Relaxed point defects in Ge4Se3S (Pmn21)

Each is one defect in a periodic cell, named by the atoms that it adds and removes. Nearby atoms may have rearranged, and its site needn't be the most stable one. Unless it was free, the lattice is the bulk crystal's, which may come from another functional.

Sb in place of one Ge atom (Ge31S8SbSe24, charge -1), loosely relaxed in HSE06:
64
Lattice="0 11.4668 0 -11.241 5.7334 0 0 5.7334 11.4569" pbc="T T T"
Ge -3.006 9.904 0.007
Ge -8.763 15.772 0.041
Ge -0.024 7.147 0.084
Ge -11.239 6.945 0.154
Ge -5.563 7.035 0.305
Ge -5.565 12.748 0.273
Sb -9.182 9.945 0.56
Se -2.808 3.992 2.593
Se -2.828 9.709 2.622
Se -10.814 12.281 2.59
S -5.132 6.851 2.726
Ge -10.776 9.689 2.744
S -5.128 12.623 2.7
Se -8.476 15.238 2.742
Se -10.776 18.165 2.71
Ge -8.339 12.735 2.844
Ge -5.369 4.424 2.885
Ge -2.742 7.111 2.895
Ge -5.359 10.197 2.886
Ge -2.748 12.888 2.852
Ge -8.252 6.94 3.023
Ge -10.978 15.67 3.11
Se -8.257 9.464 3.249
Se -8.27 12.659 5.44
Se -2.635 12.73 5.43
Se -2.658 6.976 5.473
Se -5.403 10.055 5.494
Se -5.417 15.771 5.487
S -10.993 16.061 5.522
Se -8.225 18.345 5.567
Ge -11.23 18.509 5.597
Ge -2.866 4.364 5.729
Ge -2.883 10.115 5.726
Ge -5.611 6.927 5.803
Ge -0.014 6.93 5.772
Ge -5.651 12.672 5.767
Ge -8.57 15.844 5.824
Ge -8.656 10.173 5.921
S -11.041 10.319 5.888
S -5.538 6.998 8.244
S -5.536 12.76 8.213
Se -11.207 18.793 8.197
Se -2.971 9.985 8.311
Se -2.946 15.712 8.313
Se -11.231 13.017 8.373
Se -8.61 15.897 8.422
Ge -3.125 7.376 8.484
Ge -0.004 10.511 8.47
Ge -3.12 13.109 8.472
Se -8.56 10.173 8.634
Ge -11.182 10.412 8.61
Ge -5.596 10.359 8.591
Ge -8.721 13.325 8.575
Ge -5.576 16.063 8.606
Ge -8.691 19.059 8.567
S -0.167 10.591 10.837
Se -3.112 7.305 11.064
Se -3.118 13.049 11.076
Se -8.737 18.971 11.098
Se -5.601 10.245 11.195
Se -8.753 13.239 11.161
Se -5.561 15.955 11.2
S -11.162 21.821 11.238
Ge -3.034 9.896 11.435

Br in place of one Se atom (BrGe32S8Se23, charge +1), relaxed in r2SCAN:
64
Lattice="0 11.4668 0 -11.241 5.7334 0 0 5.7334 11.4569" pbc="T T T"
Ge -8.585 15.673 0.011
Ge -2.933 4.113 0.083
Ge -2.92 9.843 0.069
Ge -5.494 6.976 0.203
Ge -5.486 12.712 0.217
Se -11.079 7.025 2.589
S -5.396 6.952 2.649
Ge -8.552 7.37 2.616
Se -8.496 9.922 2.599
Se -2.858 9.85 2.648
Se -11.069 12.77 2.609
Se -8.485 15.614 2.606
Se -2.863 4.117 2.651
S -5.384 12.677 2.671
Ge -5.521 4.53 2.914
Ge -2.974 7.274 2.898
Ge -5.514 10.253 2.915
Ge -2.968 13.004 2.896
Ge -8.532 13.064 2.856
Ge -11.179 10.244 2.994
Ge -11.152 15.947 3.004
Br -8.424 7.176 5.337
S -11.08 10.328 5.446
Se -2.84 7.173 5.518
Se -5.517 10.082 5.521
Se -2.833 12.869 5.524
Se -8.45 12.962 5.485
Se -5.512 15.818 5.523
S -11.11 15.995 5.47
Ge -8.626 10.306 5.72
Ge -0.129 12.682 5.737
Ge -2.94 9.9 5.805
Ge -11.224 12.74 5.769
Ge -2.943 15.615 5.814
Ge -8.631 15.691 5.786
Ge -5.417 6.965 5.942
Ge -5.529 12.674 5.925
Se -8.512 10.011 8.286
S -5.471 12.683 8.35
Se -11.134 12.805 8.347
Se -8.51 15.698 8.342
Se -11.165 18.522 8.314
S -5.412 6.958 8.373
Se -2.883 9.895 8.368
Se -2.888 15.614 8.37
Ge -3.028 13.025 8.635
Ge -8.589 13.11 8.59
Ge -8.603 18.86 8.561
Ge -2.995 7.3 8.651
Ge -11.162 10.244 8.734
Ge -5.561 10.264 8.652
Ge -11.197 15.958 8.741
Ge -5.529 16 8.654
Se -8.536 18.741 11.118
Se -2.915 7.202 11.245
Se -5.523 10.111 11.248
Se -2.915 12.938 11.225
Se -8.519 13.007 11.171
S -11.075 15.973 11.181
S -11.057 21.694 11.172
Se -5.505 15.851 11.252
Ge -11.152 12.651 11.448
Ge -8.595 15.705 11.456
Ge -11.154 18.408 11.453

Br in place of one Se atom (BrGe32S8Se23, charge -1), relaxed in r2SCAN:
64
Lattice="0 11.4668 0 -11.241 5.7334 0 0 5.7334 11.4569" pbc="T T T"
Ge -5.551 6.956 0.078
Ge -8.682 9.999 0.207
Ge -5.51 12.684 0.175
Ge -11.222 12.651 0.353
Ge -8.818 15.724 0.43
Se -3.059 3.736 2.436
Se -2.96 9.427 2.353
S -5.262 6.606 2.513
Ge -2.873 6.884 2.632
S -5.161 12.32 2.574
Br -10.827 18.3 2.75
Se -8.501 9.666 2.806
Ge -5.453 9.917 2.766
Ge -2.787 12.65 2.774
Ge -5.562 15.651 2.787
Se -9.215 15.396 2.944
Ge -8.317 7.116 2.995
Se -10.811 12.355 2.962
Ge -8.373 13.042 3.078
Ge -11.037 9.837 3.273
Ge -0.579 9.666 4.186
Se -2.741 6.831 5.177
Se -5.272 9.874 5.326
Ge -0.241 7.385 5.356
Se -2.658 12.715 5.368
Se -5.393 15.618 5.365
Ge -2.817 4.246 5.602
Se -8.272 7.142 5.609
Ge -2.778 10.195 5.637
Se -8.327 12.919 5.641
Ge -5.622 7.216 5.691
S -10.839 9.992 5.677
Ge -5.72 12.976 5.685
Ge -8.514 10.24 5.861
Ge -11.121 18.751 5.934
Ge -8.534 15.998 5.956
S -10.882 16.219 6.203
S -5.451 7.157 8.107
S -5.537 12.876 8.123
Se -2.726 10.052 8.174
Se -2.792 15.746 8.153
Ge -3.016 7.411 8.324
Ge -3.095 13.149 8.311
Ge -5.674 10.421 8.426
Ge -5.589 16.158 8.446
Se -8.42 10.199 8.453
Se -11.117 13.094 8.522
Se -8.357 15.958 8.537
Se -11.155 18.826 8.516
Ge -8.588 13.337 8.644
Ge -0.014 10.396 8.744
Ge -11.149 10.476 8.702
Ge -8.632 19.024 8.765
Se -3.028 7.296 10.882
Se -3.048 12.989 10.855
Se -5.578 10.193 10.96
Se -5.521 15.942 11.005
S -11.121 21.883 11.144
Ge -11.177 12.844 11.222
Se -8.592 13.183 11.209
Ge -3.003 9.822 11.332
Ge -2.942 15.507 11.276
Se -8.709 18.922 11.332
S -11.083 16.058 11.425

Br in place of one Se atom (BrGe32S8Se23, charge +1), relaxed in HSE06:
64
Lattice="0 11.4668 0 -11.241 5.7334 0 0 5.7334 11.4569" pbc="T T T"
Ge -8.599 15.703 0.003
Ge -2.95 4.075 0.084
Ge -2.948 9.806 0.079
Ge -5.47 6.954 0.203
Ge -5.471 12.689 0.219
Se -11.075 7.058 2.585
Ge -8.572 7.393 2.593
Se -8.526 9.945 2.589
Se -11.073 12.806 2.604
Se -8.528 15.649 2.607
Se -2.902 4.085 2.668
S -5.39 6.924 2.658
Se -2.9 9.82 2.664
S -5.375 12.653 2.681
Ge -8.554 13.085 2.83
Ge -5.497 4.504 2.924
Ge -2.992 7.245 2.908
Ge -5.492 10.23 2.924
Ge -2.981 12.97 2.894
Ge -11.141 10.272 2.985
Ge -11.125 15.974 2.979
Br -8.453 7.207 5.357
S -11.058 10.343 5.447
Se -2.867 7.162 5.533
Se -5.509 10.071 5.541
Se -2.857 12.866 5.536
Se -8.48 12.992 5.464
Se -5.493 15.8 5.542
S -11.088 16.011 5.462
Ge -8.633 10.312 5.718
Ge -0.082 12.686 5.732
Ge -11.18 12.751 5.744
Ge -2.954 9.85 5.814
Ge -2.952 15.585 5.818
Ge -8.64 15.719 5.771
Ge -5.411 6.942 5.937
Ge -5.491 12.657 5.932
Se -8.539 10.032 8.287
Se -11.123 12.832 8.337
Se -8.54 15.721 8.336
Se -11.151 18.544 8.317
Se -2.918 9.862 8.385
S -5.443 12.667 8.364
Se -2.919 15.59 8.384
S -5.409 18.403 8.38
Ge -3.013 7.271 8.648
Ge -3.029 13 8.639
Ge -8.603 13.133 8.57
Ge -8.606 18.872 8.559
Ge -5.524 10.242 8.651
Ge -11.133 10.267 8.711
Ge -11.162 15.981 8.728
Ge -5.509 15.98 8.658
Se -8.546 18.763 11.121
Se -2.926 12.916 11.243
Se -8.532 13.027 11.175
S -11.055 16.008 11.176
S -11.035 21.731 11.162
Se -2.929 7.179 11.253
Se -5.503 10.093 11.262
Se -5.499 15.833 11.267
Ge -11.127 12.684 11.435
Ge -8.616 15.736 11.439
Ge -11.126 18.437 11.445

Br in place of one Se atom (BrGe32S8Se23, atomic moments summing to 0.4 μB), relaxed in HSE06:
64
Lattice="0 11.4668 0 -11.241 5.7334 0 0 5.7334 11.4569" pbc="T T T"
Ge -8.606 15.669 0.011
Ge -2.945 4.087 0.07
Ge -2.94 9.818 0.068
Ge -5.478 6.961 0.17
Ge -5.481 12.695 0.187
Se -2.922 4.124 2.648
S -5.411 6.949 2.627
Se -11.088 7.043 2.574
Ge -8.591 7.382 2.591
Se -8.542 9.958 2.592
S -5.405 12.679 2.649
Se -11.088 12.792 2.597
Se -8.547 15.682 2.614
Se -2.918 9.853 2.652
Ge -8.578 13.095 2.823
Ge -5.505 4.523 2.899
Ge -3.013 7.276 2.888
Ge -5.504 10.253 2.902
Ge -3.009 13.008 2.883
Ge -11.117 10.248 3.011
Ge -11.122 15.959 2.983
Br -8.527 7.183 5.399
Se -2.916 7.203 5.517
Se -5.503 10.095 5.52
S -11.027 10.346 5.46
Se -2.896 12.916 5.522
Se -8.524 12.975 5.481
Se -5.481 15.818 5.515
S -11.08 16.026 5.459
Ge -0.036 12.7 5.708
Ge -11.129 12.765 5.719
Ge -2.95 9.837 5.802
Ge -8.615 10.258 5.754
Ge -2.947 15.564 5.8
Ge -8.654 15.702 5.762
Ge -5.439 6.952 5.93
Ge -5.487 12.668 5.925
Se -8.553 9.944 8.329
Se -11.081 12.78 8.341
Se -11.102 18.499 8.313
Se -2.919 9.853 8.378
S -5.405 12.659 8.361
Se -2.923 15.572 8.375
Se -8.556 15.66 8.355
S -5.379 18.401 8.385
Ge -2.984 7.265 8.645
Ge -5.508 10.236 8.639
Ge -2.994 12.995 8.637
Ge -8.58 13.081 8.563
Ge -5.503 15.978 8.637
Ge -8.577 18.81 8.583
Ge -11.112 10.213 8.718
Ge -11.134 15.93 8.731
Se -5.493 10.095 11.247
Se -2.928 12.931 11.247
Se -8.54 12.974 11.221
S -11.038 15.949 11.192
Se -8.556 18.7 11.182
S -11.02 21.672 11.186
Se -2.933 7.198 11.255
Se -5.491 15.832 11.251
Ge -11.106 12.647 11.408
Ge -8.617 15.719 11.441
Ge -11.108 18.39 11.421

Rh in place of one Ge atom (Ge31RhS8Se24, charge +1), loosely relaxed in r2SCAN:
64
Lattice="0 11.4668 0 -11.241 5.7334 0 0 5.7334 11.4569" pbc="T T T"
Ge -11.143 7.062 0.014
Ge -11.144 12.657 0.015
Ge -8.662 15.729 0.041
Ge -2.904 4.026 0.081
Ge -3.076 9.822 0.083
Ge -5.507 6.944 0.156
Ge -5.542 12.73 0.188
Se -8.498 10.07 2.342
Se -2.917 4.151 2.641
S -5.467 6.969 2.606
Se -11.132 7.125 2.586
Se -2.957 9.876 2.59
S -5.486 12.704 2.623
Se -11.152 12.835 2.588
Se -8.576 15.736 2.581
Ge -8.593 7.481 2.79
Ge -5.528 4.549 2.888
Ge -3.055 7.299 2.879
Ge -11.146 10.273 2.92
Ge -5.6 10.279 2.887
Ge -3.065 13.034 2.897
Ge -8.633 13.129 2.857
Ge -11.161 16.042 3.012
Se -8.535 7.358 5.39
S -11.016 10.282 5.368
Se -8.564 13.132 5.444
Se -2.959 7.207 5.481
Se -5.515 10.118 5.521
Se -2.96 12.955 5.492
Se -5.522 15.857 5.491
S -10.98 16.026 5.461
Ge -8.547 9.896 5.746
Ge -11.144 12.682 5.721
Ge -2.95 9.801 5.789
Ge -2.951 15.55 5.803
Ge -8.59 15.658 5.844
Ge -11.111 18.436 5.771
Ge -5.506 6.983 5.92
Ge -5.5 12.713 5.954
Se -8.535 9.838 8.339
Se -11.065 12.717 8.341
Se -2.919 9.814 8.363
S -5.369 12.668 8.404
Se -2.945 15.579 8.404
Se -11.06 18.446 8.357
S -5.406 18.398 8.374
Ge -3 7.244 8.637
Ge -5.484 10.242 8.636
Ge -8.536 13.006 8.639
Se -8.534 15.585 8.624
Ge -5.553 15.98 8.607
Ge -8.546 18.764 8.564
Ge -11.15 10.198 8.733
Ge -2.98 13.01 8.656
Ge -11.148 15.919 8.818
Se -5.417 10.07 11.246
Se -8.464 13.258 11.193
Se -5.786 15.842 11.219
S -10.813 15.975 11.231
Se -8.494 18.583 11.223
S -11.028 21.76 11.213
Se -2.927 7.132 11.25
Se -2.912 12.961 11.257
Rh -8.482 15.798 11.315

Rh in place of one Ge atom (Ge31RhS8Se24, charge +3), relaxed in r2SCAN:
64
Lattice="0 11.4668 0 -11.241 5.7334 0 0 5.7334 11.4569" pbc="T T T"
Ge -2.948 4.414 0.085
Ge -8.481 4.48 0.058
Ge -0.099 6.886 0.053
Ge -8.57 10.204 0.056
Ge -2.805 10.184 0.078
Ge -5.625 12.703 0.132
Ge -5.578 6.999 0.17
Se -11.233 7.151 2.322
S -5.529 7.069 2.543
Se -2.839 4.289 2.61
Se -0.042 7.099 2.609
Se -8.498 10.068 2.593
Se -2.825 10.091 2.621
S -5.673 12.779 2.562
Se -8.426 15.806 2.564
Ge -8.692 7.434 2.776
Ge -3.065 7.448 2.825
Ge -3.156 13.121 2.794
Ge -8.658 13.213 2.789
Ge -5.631 4.641 2.906
Ge -0.089 10.348 2.932
Ge -5.725 10.359 2.896
Ge -0.043 4.545 3.072
Se -8.653 7.37 5.327
Se -8.633 13.084 5.341
Se -2.986 7.319 5.38
Se -3.047 13.017 5.354
S -11.176 16.052 5.373
Se -5.615 10.196 5.483
S -11.146 10.348 5.49
Se -5.603 15.949 5.498
Ge -8.607 9.922 5.795
Ge -2.987 9.88 5.826
Ge -11.159 12.698 5.818
Ge -2.995 15.583 5.791
Ge -8.643 15.65 5.796
Ge -11.167 18.416 5.796
Ge -5.544 12.73 5.988
Ge -5.492 7.011 6.053
Se -8.482 9.697 8.397
Se -2.902 9.668 8.434
Se -8.563 15.405 8.409
Se -2.866 15.4 8.391
Se -10.878 18.335 8.406
S -5.244 12.588 8.451
S -5.134 18.296 8.507
Ge -2.757 7.106 8.637
Ge -8.389 12.889 8.641
Ge -2.861 12.853 8.624
Ge -8.347 18.609 8.609
Ge -5.509 10.188 8.678
Se -10.901 12.584 8.686
Ge -5.438 15.901 8.69
Ge -11.145 15.841 8.772
Ge -11.065 21.493 8.814
Se -2.347 7.017 11.21
Se -8.521 12.802 11.219
Se -8.226 18.542 11.231
S -10.902 21.858 11.22
Se -5.523 10.111 11.29
Rh -11.1 12.666 11.278
Se -2.752 12.747 11.258
Se -5.35 15.818 11.306
S -11.065 15.93 11.263

Rh in place of one Ge atom (Ge31RhS8Se24, charge -1), relaxed in r2SCAN:
64
Lattice="0 11.4668 0 -11.241 5.7334 0 0 5.7334 11.4569" pbc="T T T"
Ge -8.381 9.952 0.107
Ge -8.512 15.784 0.107
Ge -5.666 7.071 0.257
Ge -2.559 10.191 0.333
Ge -5.589 12.77 0.253
Rh -1.369 12.233 1.065
S -5.04 12.504 2.636
Se -10.859 12.57 2.602
Se -2.615 4.049 2.663
S -5.288 6.743 2.737
Se -8.104 9.693 2.709
Se -8.222 15.413 2.687
Ge -8.241 7.149 2.839
Ge -2.759 13.027 2.784
Se -10.844 18.307 2.772
Ge -5.433 4.327 2.925
Ge -2.828 6.995 2.942
Se -2.536 9.52 2.859
Ge -5.295 10.012 2.907
Ge -8.343 12.835 2.865
Ge -11.02 10.05 3.019
Ge -10.989 15.821 3.096
Se -2.581 12.62 5.227
Se -8.227 7.072 5.431
Se -8.269 12.813 5.449
Se -2.701 6.881 5.514
Se -5.374 9.887 5.471
S -10.96 10.223 5.454
Se -5.419 15.621 5.511
S -10.933 15.936 5.537
Ge -11.229 18.411 5.6
Ge -2.833 10.026 5.728
Ge -0.058 6.972 5.754
Ge -5.651 7.16 5.836
Ge -8.544 10.197 5.764
Ge -5.69 12.899 5.821
Ge -2.864 15.763 5.836
Ge -8.505 15.941 5.798
S -5.707 12.833 8.249
S -5.597 7.111 8.263
Se -0.086 7.102 8.298
Se -8.552 10.109 8.349
Se -0.117 12.856 8.328
Se -2.876 9.97 8.366
Se -2.932 15.719 8.414
Se -8.5 15.855 8.365
Ge -3.084 7.353 8.485
Ge -8.784 18.94 8.537
Ge -5.899 10.381 8.575
Ge -3.164 13.074 8.611
Ge -8.69 13.239 8.63
Ge -5.811 16.141 8.583
Ge -0.2 10.318 8.701
Ge -0.255 4.6 8.828
Se -8.694 18.921 11.047
Se -3.095 7.355 11.058
Se -5.879 10.285 11.131
S -0.257 10.371 11.132
Se -3.101 12.893 11.095
Se -8.59 13.207 11.09
Se -5.783 15.985 11.142
S -0.22 16.207 11.215
Ge -2.74 10.21 11.385
Ge -0.04 12.784 11.449

Rh in place of one Ge atom (Ge31RhS8Se24, charge -3), relaxed in r2SCAN:
64
Lattice="0 11.4668 0 -11.241 5.7334 0 0 5.7334 11.4569" pbc="T T T"
Ge -5.649 7.079 0.127
Ge -5.582 12.635 0.079
Ge -2.282 10.346 0.203
Ge -9.049 16.106 0.248
Rh -0.045 11.515 0.552
S -5.47 12.745 2.52
Se -2.823 4.285 2.583
S -5.497 7.057 2.566
Se -8.426 10.04 2.628
Se -11.114 12.925 2.604
Se -11.239 7.226 2.662
Ge -0.015 10.415 2.7
Ge -2.972 13.2 2.745
Ge -8.713 7.454 2.835
Se -2.822 9.993 2.835
Ge -5.549 10.355 2.847
Ge -5.59 4.64 2.874
Ge -3.028 7.428 2.858
Ge -11.132 10.361 2.862
Ge -8.572 13.255 2.858
Se -8.408 15.832 2.865
S -11.016 10.308 5.302
Se -8.585 7.335 5.419
Se -2.966 13.046 5.372
Se -8.544 13.078 5.441
Se -2.957 7.332 5.469
Se -5.5 10.222 5.476
Se -5.474 15.968 5.49
Ge -8.549 9.941 5.717
Ge -11.117 12.739 5.676
Ge -2.91 15.63 5.744
Ge -2.873 9.921 5.809
Ge -8.659 15.677 5.844
S -11.046 15.906 5.801
Ge -11.124 18.273 5.845
Ge -5.502 12.764 5.92
Ge -5.495 7.038 6.017
Ge -0.086 4.347 8.314
Se -8.361 9.821 8.338
Se -11.098 12.644 8.312
Se -2.857 15.501 8.33
Se -2.765 9.76 8.437
S -5.38 12.636 8.38
Se -8.419 15.477 8.513
Se -10.997 18.43 8.471
S -5.331 18.363 8.451
Ge -2.819 7.213 8.728
Ge -5.602 10.212 8.66
Ge -8.568 12.893 8.723
Ge -2.937 12.899 8.664
Ge -5.594 15.955 8.73
Ge -8.436 18.715 8.681
Ge -11.146 15.853 8.766
S -0.029 15.408 10.606
Se -5.6 10.19 11.248
Se -2.838 12.761 11.212
Se -8.338 18.532 11.224
Se -2.512 7.122 11.253
Se -8.55 12.86 11.255
Se -5.543 15.839 11.265
S -11.092 15.931 11.257
Ge -3.002 10.177 11.429
Ge -8.565 15.889 11.439
Ge -11.189 18.33 11.415

Rh in place of one Ge atom (Ge31RhS8Se24, charge -2, atomic moments summing to 0.7 μB), relaxed in r2SCAN:
64
Lattice="0 11.4668 0 -11.241 5.7334 0 0 5.7334 11.4569" pbc="T T T"
Se -5.195 10.337 0.108
Se -5.379 5.016 0.386
Se -3 7.698 0.389
Se -3.418 13.39 0.435
Ge -2.909 5.066 0.598
Ge -5.542 7.706 0.67
Ge -2.799 10.941 0.655
Ge -5.989 13.524 1.014
Rh -7.029 11.37 1.302
Se -11.091 12.037 1.936
Se -8.72 14.961 1.932
Se -10.951 17.807 1.898
Se -8.675 9.255 2.003
Ge -8.478 6.765 2.134
Ge -11.131 9.521 2.352
Ge -8.765 12.556 2.383
Ge -11.194 15.329 2.374
Se -3.259 10.77 3.115
Se -3.053 5.015 3.186
S -5.309 7.811 3.15
Ge -5.722 11.376 3.336
Ge -5.549 5.402 3.439
Ge -2.995 8.173 3.428
S -5.316 13.744 3.386
Ge -2.939 13.891 3.454
Se -8.688 18.102 4.74
S -10.896 9.522 4.819
Se -8.78 12.404 4.831
S -10.898 15.317 4.809
Ge -8.501 9.152 4.927
Ge -0.045 6.135 5.197
Ge -11.177 17.686 5.151
Ge -8.522 14.945 5.256
Se -3.095 8.011 6.027
Se -3.055 13.713 6.048
Se -5.288 16.641 6.012
Se -5.384 10.905 6.077
Ge -2.812 4.739 6.387
Ge -5.542 7.65 6.541
Ge -2.908 10.501 6.478
Ge -5.529 13.361 6.577
Se -8.694 9.07 7.707
Se -10.929 11.953 7.721
Se -10.919 17.717 7.714
Se -8.776 14.835 7.775
Ge -8.439 18.009 8.031
Ge -8.46 12.306 8.064
Ge -11.14 20.863 8.112
Ge -0.039 9.443 8.195
Se -3.056 16.096 8.914
S -5.256 7.47 8.952
Se -3.166 10.34 9.022
S -5.189 13.242 9.009
Ge -5.57 16.514 9.084
Ge -5.645 10.863 9.291
Ge -2.831 13.509 9.3
Ge -2.928 7.784 9.387
Se -8.563 12.166 10.541
S -11.069 15.14 10.513
S -10.887 20.879 10.541
Se -8.65 17.877 10.604
Ge -8.498 20.618 10.736
Ge -11.032 11.866 10.767
Ge -11.167 17.445 10.762

Rh in place of one Ge atom (Ge31RhS8Se24, atomic moments summing to 0.8 μB), relaxed in r2SCAN:
64
Lattice="0 11.4668 0 -11.241 5.7334 0 0 5.7334 11.4569" pbc="T T T"
Ge -11.14 7.045 0.009
Ge -11.112 12.637 0.001
Ge -8.675 15.846 0.01
Ge -2.897 4.016 0.07
Ge -3.117 9.809 0.083
Ge -5.531 6.952 0.162
Ge -5.574 12.725 0.184
Se -8.479 10.062 2.499
Se -2.941 4.116 2.624
S -5.46 6.954 2.61
Se -11.128 7.117 2.59
Se -2.964 9.854 2.581
S -5.484 12.689 2.62
Se -11.13 12.843 2.576
Se -8.576 15.763 2.581
Ge -8.588 7.505 2.813
Ge -8.611 13.154 2.813
Ge -5.538 4.534 2.886
Ge -3.048 7.292 2.879
Ge -11.08 10.293 2.938
Ge -5.612 10.269 2.891
Ge -3.058 13.011 2.891
Ge -11.13 16.04 3.022
Se -8.564 7.371 5.403
S -11.014 10.291 5.395
Se -8.566 13.121 5.401
Se -2.97 7.217 5.477
Se -5.52 10.126 5.496
Se -2.975 12.953 5.49
Se -5.503 15.863 5.491
S -10.991 16.031 5.477
Ge -8.59 9.931 5.729
Ge -11.12 12.693 5.719
Ge -2.961 9.819 5.77
Ge -2.961 15.55 5.811
Ge -8.585 15.683 5.841
Ge -11.125 18.433 5.77
Ge -5.514 6.996 5.9
Ge -5.522 12.721 5.933
Se -2.953 9.831 8.334
Se -11.091 12.71 8.326
S -5.419 6.956 8.354
Se -8.583 9.848 8.378
S -5.397 12.676 8.385
Se -3.016 15.585 8.398
Se -11.067 18.432 8.355
Se -8.58 15.559 8.512
Ge -3.02 7.26 8.627
Ge -5.516 10.241 8.617
Ge -8.571 12.983 8.611
Ge -5.589 16.003 8.611
Ge -8.56 18.759 8.594
Ge -11.162 10.181 8.739
Ge -3.008 13.017 8.651
Ge -11.129 15.896 8.848
Se -2.968 7.142 11.235
Se -5.439 10.082 11.232
Se -8.497 13.041 11.172
Se -2.936 12.962 11.239
Se -5.821 15.851 11.211
S -10.734 15.973 11.248
Se -8.493 18.533 11.196
S -11.075 21.774 11.2
Rh -8.437 15.846 11.366

Rh in place of one Ge atom (Ge31RhS8Se24, charge +1), relaxed in HSE06:
64
Lattice="0 11.4668 0 -11.241 5.7334 0 0 5.7334 11.4569" pbc="T T T"
Ge -11.138 7.094 0.003
Ge -11.113 12.686 0.008
Ge -8.652 15.814 0.043
Ge -2.929 3.98 0.089
Ge -3.136 9.788 0.074
Ge -5.502 6.923 0.172
Ge -5.527 12.709 0.197
Se -8.511 10.083 2.328
S -5.452 6.926 2.627
Se -11.116 7.151 2.593
Se -2.977 9.828 2.594
S -5.46 12.673 2.637
Se -11.126 12.876 2.585
Se -8.57 15.774 2.592
Se -2.928 4.098 2.655
Ge -8.593 7.495 2.793
Ge -8.614 13.14 2.827
Ge -5.502 4.506 2.904
Ge -3.057 7.252 2.889
Ge -11.096 10.311 2.894
Ge -5.55 10.253 2.898
Ge -3.053 12.984 2.909
Ge -11.139 16.064 2.992
Se -8.538 7.383 5.404
S -10.973 10.3 5.365
Se -8.555 13.152 5.434
Se -2.95 7.172 5.502
Se -5.489 10.093 5.534
Se -2.953 12.92 5.521
Se -5.498 15.83 5.51
S -10.973 16.055 5.453
Ge -11.11 12.704 5.705
Ge -2.951 9.774 5.793
Ge -8.572 9.928 5.759
Ge -2.961 15.52 5.825
Ge -8.599 15.689 5.782
Ge -11.099 18.472 5.751
Ge -5.485 6.967 5.906
Ge -5.482 12.687 5.942
Se -11.07 12.769 8.335
Se -11.078 18.486 8.349
Se -2.933 9.797 8.376
Se -8.558 9.867 8.364
S -5.392 12.643 8.401
Se -2.983 15.556 8.421
S -5.417 18.393 8.37
Ge -8.574 18.77 8.545
Ge -3.023 7.222 8.633
Ge -5.484 10.212 8.634
Ge -8.554 13.056 8.618
Se -8.548 15.641 8.646
Ge -5.552 15.977 8.605
Ge -11.125 10.246 8.731
Ge -3.02 12.987 8.654
Ge -11.148 15.955 8.795
Se -8.5 13.249 11.195
Se -5.795 15.827 11.224
S -10.816 16 11.227
Se -8.508 18.515 11.207
S -11.003 21.823 11.213
Se -5.441 10.046 11.264
Se -2.949 12.945 11.262
Rh -8.505 15.821 11.293
Se -2.951 18.576 11.257

Rh in place of one Ge atom (Ge31RhS8Se24, atomic moments summing to 0.9 μB), relaxed in HSE06:
64
Lattice="0 11.4668 0 -11.241 5.7334 0 0 5.7334 11.4569" pbc="T T T"
Ge -8.676 4.584 0.014
Ge -11.152 7.144 0.01
Ge -2.932 3.992 0.08
Ge -3.134 9.787 0.083
Ge -5.512 6.927 0.172
Ge -5.549 12.708 0.194
Se -2.945 4.075 2.641
S -5.441 6.919 2.63
Se -11.113 7.169 2.6
Se -2.968 9.809 2.6
Se -8.495 10.081 2.596
S -5.464 12.655 2.635
Se -11.112 12.869 2.572
Se -8.575 15.798 2.559
Ge -8.587 7.522 2.846
Ge -8.606 13.155 2.785
Ge -5.52 4.498 2.901
Ge -3.042 7.244 2.886
Ge -5.585 10.237 2.902
Ge -3.053 12.97 2.899
Ge -11.055 10.311 2.957
Ge -11.117 16.077 2.977
Se -8.563 7.376 5.421
S -11.016 10.298 5.418
Se -8.561 13.103 5.382
S -11.009 16.051 5.433
Se -2.96 7.176 5.493
Se -5.521 10.095 5.51
Se -2.97 12.91 5.511
Se -5.495 15.829 5.506
Ge -11.103 12.706 5.696
Ge -11.11 18.452 5.749
Ge -2.974 9.782 5.776
Ge -8.609 9.95 5.75
Ge -2.966 15.518 5.82
Ge -8.607 15.688 5.75
Ge -5.498 6.965 5.895
Ge -5.508 12.69 5.921
Se -2.976 9.806 8.348
Se -11.097 12.747 8.314
Se -11.079 18.452 8.348
Se -8.594 9.84 8.41
S -5.411 12.651 8.378
Se -8.61 15.583 8.39
Se -3.025 15.556 8.405
S -5.436 18.404 8.36
Ge -3.039 7.234 8.616
Ge -5.521 10.222 8.624
Ge -8.584 13.018 8.578
Ge -3.038 12.988 8.645
Ge -5.587 15.985 8.609
Ge -8.579 18.74 8.58
Ge -11.14 10.233 8.757
Ge -11.133 15.923 8.807
Se -5.445 10.06 11.249
Se -2.956 12.951 11.248
Se -8.525 13.169 11.163
Se -5.802 15.843 11.221
S -10.743 15.991 11.227
Se -8.476 18.42 11.189
Se -2.962 18.597 11.238
S -11.056 21.891 11.219
Rh -8.44 15.853 11.388
Ge -11.06 18.389 11.451
